Relaxed structures from a DFT study of these cases:
- a C vacancy with N in place of Si beside it near the interface of SiO2 on the polar faces of 4H-SiC
- a C vacancy near the interface of SiO2 on the polar faces of 4H-SiC

They can include metastable forms and reference structures, such as a clean host or a free molecule. Learned potentials proposed many of the starting structures, and made any amorphous part.

A periodic cell (C90H8NO63Si119, charge -1), relaxed in r2SCAN:
281
Lattice="11.0972 0 0 -0.4268 11.089 0 -0.8096 0.6209 25.9901" pbc="T T T"
C 4.063 4.641 0.493
C 4.937 1.639 0.639
C 3.173 7.631 0.617
C 7.965 1.047 0.729
C 1.89 2.387 0.749
C 0.975 5.307 0.717
C 6.161 6.869 0.69
C 8.28 9.034 0.692
C 2.322 10.567 0.749
C 10.854 0.119 0.754
C 10.018 3.058 0.775
C 7.037 3.896 0.766
C 9.188 6.073 0.804
C 0.188 8.296 0.792
C 5.308 9.823 0.773
Si 3.63 2.903 1.227
Si 2.757 5.859 1.164
Si 6.601 2.181 1.342
Si 5.742 5.135 1.286
Si 7.858 7.328 1.344
Si 4.881 8.092 1.325
Si 1.9 8.825 1.337
Si 7.037 10.328 1.266
Si 1.464 0.667 1.373
Si 0.611 3.585 1.376
Si 8.742 4.324 1.383
Si -0.221 6.592 1.426
Si 9.987 9.506 1.37
Si 4.038 11.049 1.357
Si 9.637 1.372 1.489
C 2.756 5.849 3.115
C 6.599 2.157 3.226
C 3.626 2.904 3.153
C 5.733 5.118 3.184
C 7.881 7.326 3.223
C 4.884 8.08 3.207
C 1.911 8.812 3.224
C 10.005 9.528 3.25
C 7.039 10.319 3.184
C 4.04 11.043 3.234
C 1.474 0.675 3.251
C 9.607 1.395 3.322
C 0.626 3.615 3.251
C 8.742 4.362 3.253
C -0.215 6.58 3.277
Si 5.315 3.392 3.839
Si 2.348 4.132 3.818
Si 7.444 5.602 3.848
Si 4.454 6.349 3.817
Si 1.503 7.079 3.847
Si 6.598 8.578 3.834
Si 6.176 0.436 3.859
Si 3.19 1.185 3.855
Si 0.216 1.903 3.916
Si 8.301 2.638 3.889
Si 10.454 4.851 3.884
Si 9.587 7.811 3.885
Si 3.613 9.314 3.864
Si 0.624 10.033 3.878
Si 8.732 10.758 3.896
C 6.175 0.424 5.749
C 5.318 3.387 5.736
C 2.353 4.132 5.728
C 7.45 5.604 5.734
C 4.46 6.354 5.715
C 1.501 7.08 5.74
C 6.598 8.573 5.731
C 3.19 1.18 5.755
C 0.208 1.906 5.786
C 8.297 2.638 5.766
C 10.456 4.858 5.755
C 9.591 7.815 5.765
C 3.615 9.312 5.757
C 0.628 10.037 5.769
C 8.731 10.764 5.773
Si 1.487 0.677 6.407
Si 9.585 1.407 6.389
Si 6.583 2.143 6.391
Si 3.621 2.898 6.393
Si 0.649 3.637 6.382
Si 8.742 4.369 6.364
Si 5.735 5.12 6.352
Si 2.772 5.851 6.382
Si -0.209 6.585 6.373
Si 7.872 7.333 6.368
Si 4.894 8.075 6.375
Si 1.915 8.805 6.392
Si 10.016 9.54 6.403
Si 7.022 10.288 6.399
Si 4.044 11.036 6.399
C 8.756 4.366 8.221
C 5.729 5.124 8.219
C -0.203 6.591 8.246
C 7.871 7.34 8.242
C 1.485 0.679 8.291
C 9.587 1.41 8.251
C 6.567 2.134 8.285
C 3.623 2.891 8.289
C 0.657 3.639 8.255
C 2.773 5.85 8.277
C 4.899 8.074 8.267
C 1.915 8.804 8.277
C 10.016 9.547 8.283
C 7.021 10.296 8.282
C 4.041 11.032 8.293
Si 7.017 3.877 8.824
Si 9.172 6.117 8.839
Si 7.883 0.945 8.938
Si 1.916 2.411 8.934
Si 10.05 3.121 8.856
Si 4.053 4.612 8.917
Si 1.066 5.356 8.915
Si 6.173 6.83 8.901
Si 3.2 7.574 8.921
Si 0.204 8.311 8.907
Si 8.299 9.061 8.915
Si 5.32 9.799 8.925
Si 2.336 10.53 8.925
Si -0.663 11.282 8.919
Si 4.868 1.656 8.99
C 7.058 4.02 10.595
C 10.076 3.118 10.715
C 9.19 6.138 10.687
C 7.999 0.864 10.79
N 4.648 1.587 10.76
C 1.907 2.421 10.836
C 4.065 4.58 10.821
C 1.073 5.355 10.821
C 6.168 6.836 10.798
C 3.207 7.568 10.823
C 0.202 8.309 10.794
C 8.294 9.062 10.806
C 5.307 9.823 10.825
C 2.326 10.517 10.808
C -0.658 11.29 10.806
Si 8.743 4.356 11.127
Si 1.48 0.684 11.418
Si 5.798 5.051 11.418
Si -0.238 6.574 11.404
Si 7.89 7.301 11.401
Si 1.904 8.802 11.425
Si 10.016 9.559 11.407
Si 9.586 1.467 11.488
Si 3.629 2.863 11.475
Si 0.619 3.635 11.466
Si 2.792 5.833 11.457
Si 4.909 8.081 11.472
Si 7.008 10.328 11.478
Si 4.018 11.049 11.459
C 8.74 4.315 12.853
C 1.493 0.68 13.275
C 5.836 5.063 13.308
C -0.267 6.535 13.299
C 7.917 7.268 13.294
C 1.894 8.798 13.299
C 10.03 9.561 13.278
C 9.609 1.458 13.45
C 3.624 2.902 13.435
C 0.591 3.633 13.422
C 2.807 5.856 13.361
C 4.934 8.062 13.408
C 7.036 10.277 13.351
C 4.042 11.009 13.38
C 6.679 2.145 13.791
Si 7.66 5.431 13.825
Si 8.347 2.856 13.944
Si 10.208 4.791 13.865
Si 4.576 6.302 13.933
Si 1.439 7.069 13.893
Si 9.613 7.813 13.856
Si 0.632 10.049 13.893
Si 8.741 10.784 13.945
Si 6.196 0.428 14.036
Si 3.186 1.151 13.96
Si 0.24 1.879 13.999
Si 5.388 3.381 14.03
Si 2.287 4.186 14.036
Si 6.68 8.528 13.97
Si 3.576 9.234 14.027
C 8.78 4.452 15.18
H 1.277 7.136 15.338
O 9.56 7.947 15.493
O 0.689 10.22 15.544
O 2.974 1.039 15.596
O 4.776 6.238 15.578
O 7.001 8.541 15.609
O 8.746 10.511 15.583
O 5.554 11.235 15.649
O 0.443 1.67 15.667
O 5.375 3.693 15.667
O 2.066 4.47 15.668
O 3.333 8.953 15.651
Si 8.493 8.996 16.138
Si 1.549 0.558 16.221
H 8.784 4.541 16.263
Si 5.15 4.999 16.567
H 10.379 1.712 17.069
Si 2.38 5.161 17.109
O 2.377 6.781 17.105
Si 3.074 8.254 17.104
Si 6.194 0.644 17.151
O 7.412 1.704 17.281
O 3.87 4.699 17.515
O 4.863 1.384 17.739
O 6.267 5.338 17.689
O 8.725 8.93 17.715
O 1.652 0.435 17.829
O 4.53 8.152 17.8
O 9.987 1.507 17.932
O 6.089 10.372 17.989
O 2.11 9.133 18.07
Si 8.563 2.113 18.339
O 1.468 4.566 18.314
O 8.673 3.737 18.477
O 8.928 6.445 18.685
Si 5.555 9.016 18.69
Si 8.372 7.949 18.943
Si 1.474 10.341 18.935
Si 4.566 2.179 19.119
O 6.763 8.023 19.107
O 3.011 2.601 19.258
Si 5.882 5.012 19.268
O 5.517 3.44 19.361
Si 8.688 5.03 19.453
Si 1.887 3.688 19.627
O 0.054 10.014 19.629
O 8.137 1.437 19.754
H 4.838 5.872 19.815
O 4.789 9.485 20.026
O 0.552 2.953 20.187
O 7.234 5.179 20.152
O 2.479 10.683 20.185
O 4.971 1.134 20.282
O 9.066 8.538 20.269
O 9.814 4.819 20.59
Si 4.038 10.746 20.678
Si 10.086 9.671 20.793
O 2.427 4.644 20.856
Si 8.656 1.146 21.247
Si -0.507 3.566 21.263
O 9.224 10.952 21.282
O 9.532 2.44 21.706
O 1.051 6.693 21.74
O -0.222 9.028 22.059
O 7.344 0.926 22.196
Si 1.646 5.237 22.154
O 4.504 10.673 22.233
O 0.404 4.206 22.47
Si 0.201 7.639 22.742
Si 5.619 11.526 23.059
O 9.97 6.8 23.192
O 2.528 5.497 23.491
O 5.227 1.579 23.828
O 1.152 7.917 24.031
O 8.835 4.468 24.092
O 4.12 3.707 24.22
O 9.772 2.043 24.31
O 5.076 6 24.297
O 3.939 8.193 24.261
O 6.68 8.253 24.272
O 2.384 10.122 24.325
O 8.711 10.387 24.325
O 6.162 10.658 24.298
O 0.003 11.249 24.325
O 2.628 1.59 24.359
Si 9.595 5.884 24.463
Si 3.677 5.182 24.596
Si 4.082 2.211 24.747
Si 5.323 7.521 24.813
Si 2.443 8.567 24.759
Si 7.319 9.679 24.83
Si 1.502 11.328 24.898
Si 9.636 11.636 24.881
Si 8.803 3.13 25.04
O 7.452 2.147 25.318
O -0.088 5.672 25.275
O 8.554 6.773 25.344
H 1 3.019 25.644
H 6.258 4.503 25.662
H -0.641 8.872 25.687
H 4.467 10.456 25.671

A periodic cell (C90H8NO63Si119, charge -2, net moment 1 μB), relaxed in r2SCAN:
281
Lattice="11.0972 0 0 -0.4268 11.089 0 -0.8096 0.6209 25.9901" pbc="T T T"
C 4.06 4.638 0.494
C 4.935 1.637 0.641
C 3.17 7.628 0.618
C 7.963 1.045 0.73
C 0.973 5.304 0.719
C 6.158 6.866 0.69
C 8.277 9.032 0.691
C 10.852 0.116 0.754
C 1.888 2.385 0.75
C 10.017 3.055 0.776
C 7.035 3.893 0.767
C 9.185 6.071 0.804
C 0.185 8.293 0.792
C 5.306 9.82 0.773
C 2.32 10.564 0.75
Si 3.627 2.9 1.233
Si 2.754 5.856 1.17
Si 6.599 2.179 1.347
Si 5.739 5.132 1.291
Si 7.855 7.325 1.347
Si 4.879 8.09 1.329
Si 1.897 8.822 1.342
Si 7.035 10.325 1.272
Si 1.462 0.665 1.378
Si 0.609 3.582 1.381
Si 8.739 4.321 1.387
Si -0.223 6.589 1.43
Si 9.985 9.503 1.374
Si 4.036 11.046 1.361
Si 9.634 1.369 1.493
C 2.753 5.846 3.116
C 6.597 2.154 3.226
C 3.624 2.901 3.154
C 5.73 5.115 3.184
C 7.879 7.323 3.223
C 4.881 8.077 3.206
C 1.909 8.809 3.224
C 10.003 9.524 3.25
C 7.037 10.316 3.184
C 4.038 11.04 3.234
C 1.472 0.672 3.252
C 9.605 1.392 3.322
C 0.624 3.612 3.252
C 8.739 4.359 3.253
C -0.218 6.577 3.278
Si 5.314 3.389 3.846
Si 2.345 4.129 3.825
Si 4.451 6.346 3.823
Si 6.595 8.573 3.839
Si 6.174 0.434 3.866
Si 3.188 1.182 3.861
Si 0.214 1.9 3.921
Si 8.299 2.635 3.895
Si 10.451 4.848 3.89
Si 7.442 5.598 3.855
Si 1.5 7.075 3.853
Si 9.585 7.808 3.891
Si 3.611 9.311 3.869
Si 0.622 10.03 3.883
Si 8.73 10.755 3.901
C 6.174 0.421 5.748
C 5.317 3.384 5.736
C 2.35 4.129 5.729
C 7.447 5.599 5.735
C 4.456 6.351 5.714
C 1.498 7.077 5.742
C 6.596 8.567 5.729
C 3.189 1.177 5.755
C 0.207 1.903 5.785
C 8.296 2.634 5.766
C 10.452 4.854 5.756
C 9.589 7.811 5.766
C 3.613 9.31 5.757
C 0.626 10.034 5.77
C 8.729 10.76 5.772
Si 1.486 0.675 6.413
Si 9.584 1.404 6.395
Si 6.583 2.141 6.405
Si 3.621 2.897 6.4
Si 0.646 3.634 6.39
Si 8.737 4.364 6.377
Si 5.732 5.117 6.363
Si 2.77 5.849 6.389
Si -0.212 6.581 6.382
Si 7.869 7.327 6.377
Si 4.892 8.071 6.382
Si 1.913 8.803 6.398
Si 10.013 9.537 6.41
Si 7.019 10.282 6.404
Si 4.044 11.034 6.404
C 9.586 1.406 8.248
C 8.75 4.361 8.225
C 5.725 5.121 8.218
C -0.206 6.588 8.248
C 7.869 7.333 8.244
C 1.484 0.677 8.292
C 6.57 2.134 8.284
C 3.622 2.89 8.29
C 0.654 3.636 8.257
C 2.77 5.848 8.279
C 4.897 8.071 8.268
C 1.913 8.803 8.277
C 10.014 9.544 8.284
C 7.02 10.286 8.275
C 4.041 11.031 8.291
Si 7.881 0.935 8.939
Si 1.915 2.41 8.94
Si 10.041 3.118 8.864
Si 7.008 3.88 8.866
Si 4.055 4.612 8.924
Si 1.063 5.353 8.921
Si 9.166 6.106 8.852
Si 6.17 6.823 8.914
Si 3.2 7.572 8.925
Si 0.202 8.308 8.912
Si 8.296 9.054 8.921
Si 5.321 9.797 8.928
Si 2.337 10.529 8.929
Si -0.665 11.28 8.925
Si 4.876 1.657 8.994
C 7.036 3.992 10.619
C 10.066 3.114 10.718
C 9.193 6.126 10.693
C 8.016 0.822 10.764
N 4.641 1.585 10.756
C 1.908 2.422 10.838
C 4.066 4.584 10.823
C 1.072 5.353 10.822
C 6.16 6.846 10.806
C 3.206 7.568 10.824
C 0.204 8.307 10.794
C 8.297 9.043 10.808
C 5.307 9.828 10.824
C 2.33 10.516 10.809
C -0.65 11.286 10.808
Si 8.706 4.343 11.127
Si 1.481 0.681 11.417
Si 5.82 5.044 11.413
Si -0.243 6.571 11.404
Si 7.891 7.292 11.4
Si 1.905 8.802 11.424
Si 10.015 9.556 11.405
Si 9.579 1.456 11.473
Si 3.635 2.867 11.476
Si 0.609 3.632 11.466
Si 2.793 5.831 11.457
Si 4.913 8.086 11.47
Si 7.02 10.315 11.466
Si 4.022 11.052 11.458
C 8.748 4.322 12.856
C 1.491 0.683 13.276
C 5.837 5.074 13.316
C -0.264 6.54 13.299
C 7.918 7.273 13.296
C 1.895 8.803 13.299
C 10.03 9.563 13.278
C 7.035 10.281 13.347
C 9.602 1.459 13.441
C 3.625 2.908 13.435
C 0.59 3.636 13.424
C 2.808 5.86 13.361
C 4.932 8.07 13.409
C 4.041 11.015 13.38
C 6.671 2.155 13.786
Si 7.664 5.434 13.828
Si 8.326 2.86 13.927
Si 10.204 4.796 13.87
Si 4.58 6.307 13.93
Si 1.44 7.072 13.887
Si 9.613 7.815 13.853
Si 0.631 10.052 13.888
Si 8.736 10.791 13.937
Si 6.2 0.454 14.028
Si 3.186 1.159 13.955
Si 0.23 1.883 13.99
Si 5.402 3.38 14.031
Si 2.29 4.186 14.03
Si 6.681 8.535 13.964
Si 3.578 9.244 14.021
C 8.787 4.465 15.184
H 1.281 7.142 15.333
O 9.564 7.954 15.493
O 0.689 10.22 15.543
O 2.969 1.047 15.595
O 4.756 6.261 15.585
O 7.001 8.543 15.609
O 8.746 10.516 15.581
O 5.551 11.21 15.645
O 0.432 1.67 15.665
O 5.347 3.712 15.675
O 2.073 4.473 15.671
O 3.329 8.963 15.652
Si 8.492 9.001 16.128
Si 1.543 0.563 16.21
H 8.794 4.56 16.267
Si 5.138 5.019 16.563
H 10.363 1.7 17.048
Si 6.184 0.64 17.133
Si 2.377 5.172 17.104
O 2.361 6.792 17.114
Si 3.069 8.26 17.096
O 7.396 1.706 17.285
O 3.866 4.727 17.533
O 4.853 1.381 17.731
O 6.258 5.355 17.69
O 8.72 8.934 17.711
O 1.645 0.442 17.824
O 4.521 8.155 17.805
O 9.979 1.512 17.919
O 6.08 10.381 17.998
O 2.109 9.139 18.072
Si 8.555 2.113 18.329
O 1.462 4.573 18.313
O 8.666 3.736 18.483
O 8.921 6.448 18.689
Si 5.548 9.021 18.687
Si 8.366 7.955 18.935
Si 1.472 10.351 18.926
Si 4.563 2.182 19.105
O 6.757 8.03 19.111
O 3.008 2.604 19.257
Si 5.872 5.018 19.262
O 5.513 3.444 19.353
Si 8.677 5.032 19.452
Si 1.884 3.693 19.619
O 0.054 10.023 19.631
O 8.14 1.437 19.751
H 4.832 5.872 19.826
O 4.784 9.486 20.03
O 0.548 2.959 20.183
O 7.224 5.181 20.151
O 2.475 10.694 20.181
O 4.97 1.141 20.274
O 9.063 8.542 20.264
O 9.803 4.822 20.591
Si 4.034 10.754 20.67
Si 10.083 9.673 20.788
O 2.424 4.644 20.856
Si 8.655 1.148 21.243
Si -0.512 3.57 21.258
O 9.221 10.952 21.285
O 9.532 2.44 21.705
O 1.048 6.692 21.741
O -0.228 9.025 22.056
O 7.341 0.931 22.193
Si 1.643 5.236 22.153
O 4.497 10.684 22.228
O 0.398 4.207 22.467
Si 0.197 7.638 22.742
Si 5.616 11.529 23.056
O 9.968 6.798 23.193
O 2.524 5.495 23.491
O 5.228 1.581 23.832
O 1.149 7.917 24.03
O 8.836 4.464 24.092
O 4.113 3.704 24.22
O 9.772 2.041 24.311
O 5.07 5.998 24.297
O 3.935 8.19 24.261
O 6.676 8.252 24.272
O 2.38 10.118 24.326
O 8.708 10.386 24.325
O 6.16 10.655 24.29
O 0.001 11.247 24.326
O 2.628 1.585 24.359
Si 9.594 5.881 24.465
Si 3.671 5.179 24.599
Si 4.08 2.209 24.752
Si 5.319 7.518 24.817
Si 2.44 8.564 24.762
Si 7.315 9.678 24.831
Si 1.5 11.325 24.902
Si 9.634 11.634 24.884
Si 8.803 3.128 25.043
O 7.452 2.144 25.318
O -0.089 5.672 25.275
O 8.55 6.768 25.343
H 0.997 3.016 25.645
H 6.257 4.5 25.663
H -0.643 8.869 25.687
H 4.465 10.455 25.671

A periodic cell (C90H8NO63Si119, charge -3), relaxed in r2SCAN:
281
Lattice="11.0972 0 0 -0.4268 11.089 0 -0.8096 0.6209 25.9901" pbc="T T T"
C 4.061 4.64 0.494
C 4.937 1.639 0.64
C 3.171 7.63 0.619
C 7.965 1.047 0.731
C 0.975 5.305 0.721
C 6.16 6.867 0.69
C 8.278 9.034 0.691
C 10.854 0.117 0.755
C 1.889 2.386 0.75
C 10.019 3.057 0.776
C 7.037 3.895 0.766
C 9.186 6.072 0.804
C 0.186 8.295 0.793
C 5.307 9.822 0.772
C 2.322 10.565 0.751
Si 3.628 2.902 1.238
Si 2.755 5.857 1.175
Si 5.741 5.133 1.295
Si 4.88 8.092 1.333
Si 1.898 8.823 1.347
Si 7.036 10.326 1.278
Si 1.463 0.666 1.383
Si 6.602 2.181 1.351
Si 0.611 3.583 1.386
Si 8.74 4.323 1.391
Si -0.223 6.591 1.434
Si 7.857 7.326 1.351
Si 9.986 9.505 1.379
Si 4.039 11.048 1.366
Si 9.636 1.371 1.497
C 2.754 5.848 3.115
C 6.599 2.156 3.225
C 3.625 2.903 3.154
C 5.732 5.117 3.184
C 7.881 7.324 3.222
C 4.882 8.079 3.205
C 1.91 8.811 3.225
C 7.039 10.317 3.185
C 4.04 11.042 3.234
C 1.474 0.673 3.252
C 9.607 1.394 3.322
C 0.625 3.614 3.252
C 8.741 4.36 3.253
C -0.217 6.578 3.278
C 10.004 9.526 3.251
Si 2.347 4.13 3.83
Si 4.452 6.349 3.827
Si 6.597 8.574 3.845
Si 6.177 0.436 3.873
Si 3.19 1.184 3.867
Si 0.216 1.901 3.928
Si 8.3 2.636 3.903
Si 5.315 3.39 3.852
Si 10.452 4.849 3.896
Si 7.443 5.6 3.861
Si 1.501 7.077 3.859
Si 9.585 7.809 3.898
Si 3.613 9.313 3.876
Si 0.623 10.032 3.89
Si 8.732 10.757 3.909
C 6.177 0.424 5.749
C 5.319 3.385 5.735
C 2.352 4.13 5.729
C 7.448 5.6 5.735
C 4.456 6.354 5.712
C 1.499 7.08 5.742
C 6.598 8.568 5.729
C 3.191 1.179 5.756
C 0.209 1.904 5.786
C 8.298 2.635 5.766
C 10.454 4.856 5.757
C 9.589 7.812 5.768
C 3.615 9.312 5.758
C 0.627 10.035 5.771
C 8.731 10.761 5.773
Si 1.488 0.677 6.421
Si 9.584 1.405 6.408
Si 6.588 2.143 6.422
Si 3.625 2.899 6.407
Si 0.646 3.634 6.397
Si 8.737 4.363 6.385
Si 5.731 5.119 6.368
Si 2.772 5.851 6.395
Si -0.212 6.582 6.389
Si 7.869 7.327 6.386
Si 4.894 8.072 6.388
Si 1.915 8.805 6.404
Si 10.013 9.539 6.42
Si 7.021 10.283 6.416
Si 4.049 11.037 6.412
C 9.588 1.406 8.248
C 8.752 4.36 8.224
C 5.72 5.125 8.213
C 7.87 7.331 8.248
C 1.487 0.677 8.294
C 6.58 2.136 8.284
C 3.625 2.892 8.291
C 0.655 3.636 8.259
C 2.769 5.85 8.279
C -0.206 6.588 8.25
C 4.898 8.071 8.269
C 1.916 8.805 8.279
C 10.015 9.544 8.287
C 7.02 10.283 8.274
C 4.046 11.036 8.292
Si 1.919 2.41 8.944
Si 10.037 3.114 8.869
Si 7.004 3.887 8.881
Si 4.058 4.614 8.925
Si 1.063 5.353 8.924
Si 9.165 6.1 8.861
Si 6.172 6.821 8.923
Si 3.203 7.574 8.928
Si 0.203 8.31 8.917
Si 8.294 9.055 8.936
Si 5.328 9.801 8.932
Si 2.344 10.534 8.934
Si -0.668 11.283 8.938
Si 7.887 0.924 8.996
Si 4.894 1.665 8.998
C 7.025 4.029 10.614
C 10.06 3.103 10.718
C 9.203 6.114 10.697
C 8.004 0.815 10.769
N 4.637 1.592 10.753
C 1.91 2.424 10.84
C 4.066 4.592 10.822
C 1.073 5.349 10.823
C 6.155 6.862 10.812
C 3.209 7.57 10.824
C 0.213 8.305 10.796
C 8.306 9.014 10.816
C 5.319 9.832 10.822
C 2.347 10.517 10.811
C -0.625 11.281 10.814
Si 8.69 4.331 11.123
Si 1.49 0.678 11.415
Si 9.542 1.423 11.441
Si 5.827 5.058 11.406
Si -0.241 6.569 11.401
Si 7.899 7.282 11.397
Si 1.911 8.805 11.421
Si 10.017 9.555 11.4
Si 7.054 10.339 11.437
Si 3.64 2.873 11.472
Si 0.599 3.624 11.461
Si 2.795 5.832 11.453
Si 4.92 8.101 11.465
Si 4.043 11.057 11.452
C 8.75 4.319 12.855
C 1.499 0.684 13.278
C 5.839 5.082 13.32
C -0.259 6.54 13.298
C 7.922 7.269 13.298
C 1.901 8.805 13.298
C 10.035 9.562 13.278
C 7.043 10.28 13.34
C 9.603 1.455 13.438
C 3.628 2.912 13.434
C 0.592 3.635 13.423
C 2.81 5.862 13.359
C 4.935 8.076 13.408
C 4.049 11.02 13.377
C 6.67 2.162 13.815
Si 7.668 5.433 13.827
Si 9.616 7.814 13.849
Si 3.193 1.163 13.95
Si 8.33 2.853 13.916
Si 10.205 4.795 13.865
Si 4.583 6.314 13.925
Si 1.443 7.074 13.881
Si 0.634 10.053 13.883
Si 8.738 10.793 13.93
Si 6.213 0.456 14.016
Si 0.226 1.881 13.98
Si 5.406 3.386 14.03
Si 2.292 4.186 14.022
Si 6.688 8.54 13.954
Si 3.585 9.251 14.013
C 8.797 4.469 15.184
H 1.288 7.145 15.328
O 9.57 7.951 15.494
O 0.696 10.22 15.544
O 2.976 1.052 15.596
O 4.745 6.276 15.588
O 7.003 8.541 15.607
O 8.752 10.516 15.582
O 5.557 11.198 15.641
O 0.434 1.671 15.664
O 5.331 3.724 15.68
O 2.081 4.477 15.671
O 3.333 8.973 15.652
Si 8.495 9 16.117
Si 1.547 0.567 16.2
H 8.81 4.57 16.266
Si 5.133 5.034 16.559
H 10.36 1.687 17.03
Si 6.184 0.64 17.121
Si 2.378 5.181 17.099
O 2.354 6.801 17.121
Si 3.071 8.266 17.088
O 7.391 1.71 17.288
O 3.866 4.748 17.545
O 4.852 1.381 17.726
O 6.257 5.368 17.69
O 8.719 8.935 17.706
O 1.646 0.447 17.82
O 4.521 8.157 17.807
O 9.981 1.519 17.909
O 6.079 10.388 18.004
O 2.118 9.145 18.076
Si 8.557 2.114 18.321
O 1.463 4.581 18.312
O 8.665 3.736 18.49
O 8.919 6.451 18.693
Si 5.548 9.026 18.683
Si 8.364 7.96 18.928
Si 1.475 10.358 18.918
Si 4.566 2.185 19.096
O 6.757 8.037 19.116
O 3.01 2.609 19.255
O 5.513 3.447 19.348
Si 5.868 5.023 19.256
Si 8.672 5.035 19.452
Si 1.886 3.7 19.612
O 0.059 10.025 19.631
O 8.149 1.436 19.747
H 4.832 5.874 19.832
O 4.782 9.49 20.029
O 0.55 2.967 20.18
O 7.219 5.183 20.152
O 2.475 10.704 20.18
O 4.972 1.148 20.27
O 9.064 8.547 20.259
O 9.799 4.826 20.595
Si 4.035 10.761 20.665
Si 10.087 9.675 20.783
O 2.427 4.646 20.855
Si 8.659 1.15 21.239
Si -0.512 3.574 21.254
O 9.227 10.954 21.286
O 9.537 2.442 21.703
O 1.05 6.693 21.74
O -0.228 9.024 22.054
O 7.345 0.935 22.19
Si 1.646 5.237 22.152
O 4.498 10.693 22.224
O 0.4 4.209 22.465
Si 0.198 7.639 22.742
Si 5.619 11.534 23.053
O 9.97 6.798 23.193
O 2.525 5.496 23.49
O 5.231 1.586 23.83
O 1.151 7.919 24.027
O 8.84 4.464 24.09
O 4.11 3.706 24.218
O 9.774 2.042 24.311
O 5.069 6.001 24.295
O 3.935 8.192 24.261
O 6.674 8.255 24.272
O 2.379 10.119 24.325
O 8.709 10.388 24.325
O 6.163 10.658 24.284
O 0.003 11.249 24.326
O 2.633 1.583 24.357
Si 9.595 5.882 24.467
Si 3.671 5.181 24.603
Si 4.082 2.211 24.755
Si 5.319 7.52 24.82
Si 2.441 8.566 24.766
Si 7.315 9.681 24.834
Si 1.502 11.326 24.906
Si 9.636 11.635 24.888
Si 8.806 3.129 25.047
O 7.454 2.146 25.316
O -0.087 5.677 25.274
O 8.548 6.767 25.341
H 0.998 3.017 25.646
H 6.259 4.501 25.663
H -0.642 8.871 25.688
H 4.467 10.457 25.671
